Relaxed crystal structures

Hf3O3N2 (Cmcm), relaxed in r2SCANh:
{"group": "Cmcm", "cell": {"a": 4.027, "b": 10.499, "c": 10.522}, "sites": [["Hf", "4c", 0, 0.1916, 0.25], ["Hf", "8f", 0, 0.1438, 0.5573], ["O", "4c", 0, 0.752, 0.25], ["O", "8f", 0, 0.0436, 0.1159], ["N", "8f", 0, 0.3006, 0.079]]}

Hf(CN2)F2 (P4/mmm), relaxed in r2SCANh:
{"group": "P4/mmm", "cell": {"a": 4.132, "c": 6.501}, "sites": [["Hf", "1a", 0, 0, 0], ["F", "2f", 0, 0.5, 0], ["C", "1b", 0, 0, 0.5], ["N", "2g", 0, 0, 0.3139]]}

Hf2(CN2)F6 (I222), relaxed in r2SCANh:
{"group": "I222", "cell": {"a": 11.878, "b": 4.062, "c": 5.136}, "sites": [["Hf", "4e", 0.1522, 0, 0], ["N", "4i", 0, 0, 0.2635], ["C", "2c", 0, 0, 0.5], ["F", "4f", 0.6048, 0, 0.5], ["F", "8k", 0.2874, 0.2602, 0.1544]]}

Hf2(CN2)F6 (P4/mbm), relaxed in r2SCAN:
{"group": "P4/mbm", "cell": {"a": 7.956, "c": 10.61}, "sites": [["Hf", "8k", 0.1779, 0.6779, 0.1973], ["F", "4g", 0.1991, 0.6991, 0], ["F", "4f", 0, 0.5, 0.1428], ["F", "16l", 0.2896, 0.437, 0.1924], ["N", "8k", 0.1632, 0.6632, 0.3859], ["C", "4h", 0.1633, 0.6633, 0.5]]}

Hf2(CN2)F6 (Cmmm), relaxed in r2SCANh:
{"group": "Cmmm", "cell": {"a": 6.581, "b": 10.475, "c": 10.622}, "sites": [["Hf", "8n", 0, 0.1964, 0.1979], ["F", "16r", 0.3085, 0.1451, 0.1851], ["F", "4k", 0, 0, 0.1736], ["F", "4i", 0, 0.1999, 0], ["N", "8n", 0, 0.1894, 0.3863], ["C", "4j", 0, 0.1894, 0.5]]}

RbHf6O2(CN2)3F15 (P-6m2), relaxed in r2SCANh:
{"group": "P-6m2", "cell": {"a": 7.564, "c": 10.597}, "sites": [["Rb", "1e", "2/3", "1/3", 0], ["Hf", "6n", 0.1532, 0.8468, 0.1994], ["O", "2g", 0, 0, 0.2178], ["F", "6n", 0.8254, 0.1746, 0.1795], ["F", "6n", 0.4494, 0.5506, 0.1638], ["F", "3j", 0.1424, 0.8576, 0], ["N", "6n", 0.1786, 0.8214, 0.386], ["C", "3k", 0.1786, 0.8214, 0.5]]}

Hf2(CN2)F6 (P42/mcm), relaxed in r2SCANh:
{"group": "P4_2/mcm", "cell": {"a": 4.129, "c": 20.136}, "sites": [["Hf", "4g", 0, 0, 0.0904], ["N", "4g", 0, 0, 0.1901], ["C", "2b", 0, 0, 0.25], ["F", "4i", 0.1971, 0.1971, 0], ["F", "8k", 0, 0.5, 0.0997]]}

CsHf6O2(CN2)3F15 (P3m1), relaxed in r2SCAN:
{"group": "P3m1", "cell": {"a": 7.562, "c": 10.677}, "sites": [["Cs", "1c", "2/3", "1/3", 0.4241], ["Hf", "3d", 0.1522, 0.8478, 0.1963], ["Hf", "3d", 0.1519, 0.8481, 0.804], ["O", "1a", 0, 0, 0.1603], ["O", "1a", 0, 0, 0.8438], ["F", "3d", 0.8243, 0.1757, 0.2044], ["F", "3d", 0.8263, 0.1737, 0.796], ["F", "3d", 0.4495, 0.5505, 0.1828], ["F", "3d", 0.4486, 0.5514, 0.8192], ["F", "3d", 0.1684, 0.8316, 0.0009], ["N", "3d", 0.159, 0.841, 0.386], ["N", "3d", 0.1586, 0.8414, 0.613], ["C", "3d", 0.1589, 0.8411, 0.5]]}

CsHf6O2(CN2)3F15 (Cm), relaxed in r2SCANh:
{"group": "Cm", "cell": {"a": 13.072, "b": 7.546, "c": 10.557, "beta": 94.58}, "sites": [["Cs", "2a", 0.6826, 0, 0.4432], ["Hf", "2a", 0.1657, 0, 0.1993], ["Hf", "2a", 0.1355, 0, 0.8025], ["Hf", "4b", 0.9377, 0.2285, 0.1979], ["Hf", "4b", 0.9077, 0.2279, 0.8001], ["O", "2a", 0.0112, 0, 0.1606], ["O", "2a", 0.9857, 0, 0.8414], ["F", "2a", 0.8397, 0, 0.2108], ["F", "2a", 0.8091, 0, 0.7862], ["F", "4b", 0.1014, 0.2637, 0.2069], ["F", "4b", 0.0704, 0.2602, 0.7947], ["F", "2a", 0.4617, 0, 0.18], ["F", "2a", 0.4331, 0, 0.8165], ["F", "4b", 0.7878, 0.3264, 0.186], ["F", "4b", 0.7608, 0.3265, 0.8162], ["F", "2a", 0.1679, 0, 0.0004], ["F", "4b", 0.9126, 0.2504, 0.0001], ["N", "2a", 0.1797, 0, 0.3916], ["C", "2a", 0.1572, 0, 0.501], ["N", "2a", 0.1346, 0, 0.6093], ["N", "4b", 0.9467, 0.246, 0.3909], ["C", "4b", 0.9217, 0.2425, 0.499], ["N", "4b", 0.8957, 0.2373, 0.6061]]}

NaHf6O2(CN2)3F15 (P-6m2), relaxed in r2SCAN:
{"group": "P-6m2", "cell": {"a": 7.581, "c": 10.686}, "sites": [["Na", "1a", 0, 0, 0], ["Hf", "6n", 0.1823, 0.8177, 0.3054], ["C", "3j", 0.1861, 0.8139, 0], ["O", "2h", "1/3", "2/3", 0.3476], ["N", "6n", 0.1805, 0.8195, 0.1133], ["F", "3k", 0.1601, 0.8399, 0.5], ["F", "6n", 0.5062, 0.4938, 0.3015], ["F", "6n", 0.8857, 0.1143, 0.3118]]}

KHf4(CN2)2F13 (P-421m), relaxed in r2SCAN:
{"group": "P-42_1m", "cell": {"a": 7.925, "c": 10.554}, "sites": [["K", "2b", 0, 0, 0.5], ["Hf", "4e", 0.1642, 0.6642, 0.1991], ["Hf", "4e", 0.1752, 0.6752, 0.8081], ["F", "2c", 0, 0.5, 0.309], ["F", "2c", 0, 0.5, 0.0924], ["F", "2c", 0, 0.5, 0.8542], ["F", "4e", 0.2079, 0.7079, 0.0033], ["F", "8f", 0.2877, 0.4361, 0.1967], ["F", "8f", 0.2926, 0.4368, 0.8117], ["N", "4e", 0.217, 0.717, 0.3914], ["C", "4e", 0.1903, 0.6903, 0.5023], ["N", "4e", 0.1698, 0.6698, 0.6158]]}

Hf3(CN2)F10 (C2/m), relaxed in r2SCANh:
{"group": "C2/m", "cell": {"a": 19.73, "b": 10.483, "c": 12.617, "beta": 122.23}, "sites": [["Hf", "8j", 0.101, 0.1969, 0.3078], ["Hf", "8j", 0.4328, 0.1963, 0.3027], ["Hf", "8j", 0.7643, 0.1965, 0.2979], ["F", "8j", 0.2057, 0.1451, 0.3136], ["F", "8j", 0.0018, 0.1451, 0.3181], ["F", "8j", 0.5417, 0.145, 0.3205], ["F", "8j", 0.3332, 0.1451, 0.3124], ["F", "8j", 0.8723, 0.1454, 0.3129], ["F", "8j", 0.6678, 0.1451, 0.3159], ["F", "4i", 0.1079, 0, 0.3276], ["F", "4i", 0.4404, 0, 0.3259], ["F", "4i", 0.7718, 0, 0.3195], ["F", "8j", 0.1685, 0.1988, 0.5045], ["F", "4h", 0, 0.2999, 0.5], ["F", "8j", 0.0391, 0.1934, 0.1323], ["C", "8j", 0.3365, 0.1915, 0.0024], ["N", "8j", 0.3721, 0.1909, 0.1153], ["N", "8j", 0.6999, 0.1919, 0.1108]]}

CsHf6(CN2)2F21 (C2/m), relaxed in r2SCANh:
{"group": "C2/m", "cell": {"a": 19.693, "b": 10.306, "c": 12.741, "beta": 123.26}, "sites": [["Cs", "4i", 0.1134, 0, 0.0154], ["Hf", "8j", 0.0996, 0.1768, 0.3097], ["Hf", "8j", 0.4322, 0.1995, 0.3029], ["Hf", "8j", 0.7624, 0.2, 0.3015], ["F", "8j", 0.1981, 0.1322, 0.2936], ["F", "8j", -0.0061, 0.132, 0.3049], ["F", "8j", 0.5414, 0.1559, 0.3268], ["F", "8j", 0.33, 0.1414, 0.3045], ["F", "8j", 0.8704, 0.1431, 0.3161], ["F", "8j", 0.6722, 0.1585, 0.3315], ["F", "4i", 0.0594, 0, 0.1996], ["F", "4i", 0.1396, 0, 0.414], ["F", "4i", 0.4419, 0, 0.3274], ["F", "4i", 0.7658, 0, 0.3167], ["F", "8j", 0.1652, 0.2205, 0.5054], ["F", "4h", 0, 0.2921, 0.5], ["F", "8j", 0.0369, 0.229, 0.137], ["C", "8j", 0.335, 0.1897, 0.0011], ["N", "8j", 0.367, 0.1925, 0.1136], ["N", "8j", 0.6973, 0.1917, 0.1113]]}

RbHf6(CN2)2F21 (C2/m), relaxed in r2SCANh:
{"group": "C2/m", "cell": {"a": 19.701, "b": 10.288, "c": 12.916, "beta": 125.11}, "sites": [["Rb", "4i", 0.1112, 0, 0.0358], ["Hf", "8j", 0.0932, 0.1771, 0.3074], ["Hf", "8j", 0.4265, 0.1997, 0.3017], ["Hf", "8j", 0.7566, 0.2006, 0.2997], ["F", "8j", 0.1913, 0.1315, 0.2905], ["F", "8j", -0.0107, 0.1317, 0.3063], ["F", "8j", 0.5368, 0.1558, 0.3264], ["F", "8j", 0.3248, 0.1404, 0.3041], ["F", "8j", 0.8653, 0.1432, 0.3161], ["F", "8j", 0.6657, 0.1582, 0.3265], ["F", "4i", 0.05, 0, 0.195], ["F", "4i", 0.1361, 0, 0.412], ["F", "4i", 0.4371, 0, 0.326], ["F", "4i", 0.759, 0, 0.3119], ["F", "8j", 0.167, 0.2206, 0.5054], ["F", "4h", 0, 0.2923, 0.5], ["F", "8j", 0.0246, 0.2282, 0.1327], ["C", "8j", 0.3351, 0.1945, 0.0016], ["N", "8j", 0.359, 0.1936, 0.1113], ["N", "8j", 0.6892, 0.1987, 0.1081]]}

RbHf6(CN2)2F21 (C2/m), relaxed in r2SCANh:
{"group": "C2/m", "cell": {"a": 19.715, "b": 10.467, "c": 12.529, "beta": 121.71}, "sites": [["Rb", "4i", 0.3351, 0, 0.5035], ["Hf", "8j", 0.1027, 0.1716, 0.3051], ["Hf", "8j", 0.4366, 0.2004, 0.3011], ["Hf", "8j", 0.7669, 0.1972, 0.2992], ["F", "8j", 0.2078, 0.1352, 0.3042], ["F", "8j", 0.0021, 0.1348, 0.3153], ["F", "8j", 0.5452, 0.1562, 0.3239], ["F", "8j", 0.337, 0.1436, 0.3114], ["F", "8j", 0.875, 0.1446, 0.3165], ["F", "8j", 0.6764, 0.1578, 0.331], ["F", "4i", 0.0648, 0, 0.2032], ["F", "4i", 0.1491, 0, 0.4172], ["F", "4i", 0.4457, 0, 0.3247], ["F", "4i", 0.7709, 0, 0.3187], ["F", "8j", 0.1658, 0.2207, 0.5035], ["F", "4h", 0, 0.3023, 0.5], ["F", "8j", 0.0494, 0.2331, 0.1394], ["C", "8j", 0.3357, 0.193, 0.001], ["N", "8j", 0.3744, 0.1945, 0.1143], ["N", "8j", 0.7039, 0.1911, 0.1122]]}

RbHf6(CN2)2F21 (Fmm2), relaxed in r2SCANh:
{"group": "Fmm2", "cell": {"a": 6.598, "b": 10.456, "c": 34.681}, "sites": [["Rb", "4a", 0, 0, 0.432], ["Hf", "8c", 0, 0.1962, 0.0014], ["Hf", "8c", 0, 0.1964, 0.1872], ["Hf", "8c", 0, 0.1961, 0.3089], ["F", "8c", 0, 0.2115, 0.9451], ["F", "16e", 0.3084, 0.1429, 0.9999], ["F", "4a", 0, 0, 0.994], ["N", "8c", 0, 0.189, 0.061], ["C", "8c", 0, 0.1894, 0.0955], ["N", "8c", 0, 0.1899, 0.1307], ["F", "16e", 0.3082, 0.1452, 0.1929], ["F", "4a", 0, 0, 0.1967], ["F", "8c", 0, 0.2012, 0.25], ["F", "16e", 0.3093, 0.1453, 0.3082], ["F", "4a", 0, 0, 0.3007], ["F", "8c", 0, 0.1703, 0.3633]]}

RbHf6(CN2)2F21 (Cm), relaxed in r2SCANh:
{"group": "Cm", "cell": {"a": 19.744, "b": 10.197, "c": 12.874, "beta": 124.83}, "sites": [["Rb", "2a", 0, 0, -0.0004], ["Rb", "2a", 0.3976, 0, 0.9522], ["Hf", "4b", 0.0018, 0.1771, 0.2777], ["Hf", "4b", 0.1505, 0.2014, 0.6699], ["Hf", "4b", 0.1659, 0.2984, 0.2716], ["Hf", "4b", 0.3133, 0.3229, 0.662], ["Hf", "4b", 0.335, 0.2008, 0.2713], ["Hf", "4b", 0.481, 0.2009, 0.6684], ["C", "4b", 0.0721, 0.3082, 0.9696], ["C", "4b", 0.2449, 0.1904, 0.9711], ["N", "4b", 0.0468, 0.3064, 0.8592], ["N", "4b", 0.0962, 0.3087, 0.0797], ["N", "4b", 0.2207, 0.1855, 0.8612], ["N", "4b", 0.2695, 0.1931, 0.0813], ["F", "2a", 0.047, 0, 0.3832], ["F", "2a", 0.1443, 0, 0.6484], ["F", "2a", 0.3462, 0, 0.2981], ["F", "2a", 0.4706, 0, 0.6439], ["F", "2a", 0.6693, 0, 0.2864], ["F", "2a", 0.7728, 0, 0.5543], ["F", "2a", 0.8542, 0, 0.7712], ["F", "2a", 0.9569, 0, 0.167], ["F", "4b", 0.0426, 0.1417, 0.6554], ["F", "4b", 0.0736, 0.2212, 0.4744], ["F", "4b", 0.0767, 0.3432, 0.3014], ["F", "4b", 0.0832, 0.3593, 0.6685], ["F", "4b", 0.1, 0.1308, 0.261], ["F", "4b", 0.2119, 0.3675, 0.667], ["F", "4b", 0.2326, 0.1397, 0.2715], ["F", "4b", 0.2411, 0.2743, 0.4668], ["F", "4b", 0.2453, 0.1532, 0.6518], ["F", "4b", 0.2743, 0.3574, 0.2884], ["F", "4b", 0.3713, 0.1538, 0.6448], ["F", "4b", 0.3836, 0.2647, 0.837], ["F", "4b", 0.4002, 0.3681, 0.2815], ["F", "4b", 0.4086, 0.207, 0.4702], ["F", "4b", 0.4173, 0.3687, 0.663], ["F", "4b", 0.4422, 0.2609, 0.1047], ["F", "4b", 0.4438, 0.1534, 0.2915]]}
